Relaxed surfaces of NiCrMgO4 (P4122)

Miller indices refer to the conventional cell with roughly a = 5.9 Å, c = 8.3 Å. A slab's termination, or an adsorbate's site, needn't be the most stable one. Unless it was free, the lattice is the bulk crystal's, which may come from another functional.

A (110) slab with O2H added as an adsorbate (Cr8HMg8Ni8O34, net moment 1 μB), relaxed in r2SCAN+U with the first 15 atoms held:
59
Lattice="8.3061 0 0 0 8.3435 0 0 0 22.6261" pbc="T T F"
O 7.688 3.897 6.581
O 7.621 0.349 6.741
Mg 1.407 0.444 6.771
O 2.911 4.394 6.838
O 5.51 2.019 6.917
O 1.211 6.245 6.865
Ni 5.303 0.061 7.003
O 1.123 2.316 7.032
Ni 3.087 6.274 7.01
O 3.244 8.183 6.994
Cr 7.31 2.16 7.072
Cr 1.117 4.256 7.124
O 4.976 6.368 7.163
Mg 4.152 3.137 7.833
Mg 8.185 7.184 7.997
O 1.221 0.047 8.904
O 7.387 2.214 8.89
O 0.952 4.225 8.898
Ni 1.137 2.126 9.05
Cr 5.149 6.202 8.97
O 3.207 6.381 9.01
O 5.155 8.179 8.982
Cr 3.183 8.34 9.041
Ni 7.223 4.183 9.131
O 5.183 4.302 9.084
O 7.046 6.139 9.063
O 3.182 1.992 9.16
Mg 6.183 1.124 9.981
Mg 2.052 5.306 10.131
O 5.126 6.177 10.948
O 3.122 0.135 11.004
O 1.237 1.933 11.035
Cr 3.144 2.036 11.147
O 5.08 2.222 11.105
O 3.11 4.008 11.109
Cr 5.086 4.179 11.073
Ni 7.197 6.304 11.079
Ni 1.051 8.337 11.056
O 7.28 0.035 11.179
O 7.073 4.237 11.213
O 0.923 6.405 11.253
Mg 0.091 2.987 12.074
Mg 4.148 7.318 12.261
O 3.292 2.196 12.941
Cr 7.175 0.103 12.954
Ni 5.191 2.111 13.097
O 5.027 4.023 13.119
Ni 2.944 4.229 13.092
O 7.243 6.504 13.146
O 7.067 2.085 13.236
O 2.81 6.204 13.205
Cr 1.025 6.344 13.179
O 0.698 8.204 13.214
O 5.374 0.232 13.256
O 0.714 4.467 13.255
Mg 6.9 4.614 13.32
O 0.783 6.392 15.216
O 1.924 6.174 15.941
H 1.599 6.262 16.852
